Monoclinic PdCrS4 from first principles

PdCrS4 was derived from PdCrTe4 (P2/m; itself a constructed crystal) by replacing Te by S.

How was it computed?
We optimised the atoms and lattice with plane-wave r2SCAN+rVV10 in VASP, keeping the symmetry. We then ran the hybrid HSE06 (VASP) on the result. For comparison we relaxed it with rev-vdW-DF2 (VASP).

Computing times, on virtual CPUs of a shared Intel Xeon server
Method | k-points | One run
r2SCAN+rVV10 (VASP) | 8×11×7 | not given
rev-vdW-DF2 (VASP) | 8×11×7 | not given
r2SCAN (VASP) | 8×11×7 | not given
HLE17 (VASP) | 8×11×7 | not given
HSE06 (VASP) | 6×10×6 | not given
PBEsol+DMFT (w2dynamics) | 10×8×6 | 9.9 min on 8 CPUs
One run is the wall time to compute the 6-atom cell from scratch, at fixed geometry with those k-points, plus any analysis of its bands, orbitals and charges, which differs between methods. HSE06 (VASP) takes its exact exchange from every second k-point along each axis. DMFT's k-points and times are for primitive cells, which can have fewer atoms, and one run covers its bands and all the iterations of its loop.

r2SCAN+rVV10 tends to overstate a metal's moments. The formation energy's elemental references include the S8 molecule. HSE06 tends to make a metal's bands too wide and its moments too large, so a GGA is often nearer to measurement. The density of states is a broadened average over interpolated bands, and can be 20% or more from the value at the Fermi level itself. The spins were started parallel, and another order may lie lower.

Where are the atoms?
{"space_group": "P2/m (No. 10)", "abc_angstrom": [4.999, 3.497, 5.982], "angles": [90, 90.24, 90], "sites": [["Cr", "1f", 0, 0.5, 0.5], ["Pd", "1a", 0, 0, 0], ["S", "2m", 0.2592, 0, 0.3412], ["S", "2n", 0.7477, 0.5, 0.1665]]}

What does the calculation predict?
Formation energy (eV/atom): r2SCAN+rVV10 gives −0.555, rev-vdW-DF2 gives −0.484
Spin moment per atom (μB): r2SCAN+rVV10 gives 0.41, HSE06 gives 0.42, rev-vdW-DF2 gives 0.39
Volume per atom (Å³): r2SCAN+rVV10 gives 17.43, rev-vdW-DF2 gives 17.19
Density of states at E_F (states/eV per atom): r2SCAN+rVV10 gives 0.40, HSE06 gives 0.27, rev-vdW-DF2 gives 0.46

It has no band gap in r2SCAN+rVV10, and the states at the Fermi level are mainly S p and Cr d. It has none in HSE06 either. Dynamical mean-field theory (PBEsol+DMFT in w2dynamics; U = 4.5 eV and J = 0.7 eV on Cr d; U = 5.1 eV and J = 0.7 eV on Pd d; a static U of 3 eV on S p) describes the paramagnet at 600 K. Such results depend on U and J, and some true Mott insulators stay metals. The paramagnet is a bad metal, in which d electrons of Cr scatter too strongly to form quasiparticles, so it has no mass enhancement. It has unscreened d moments of up to 2.8 μB.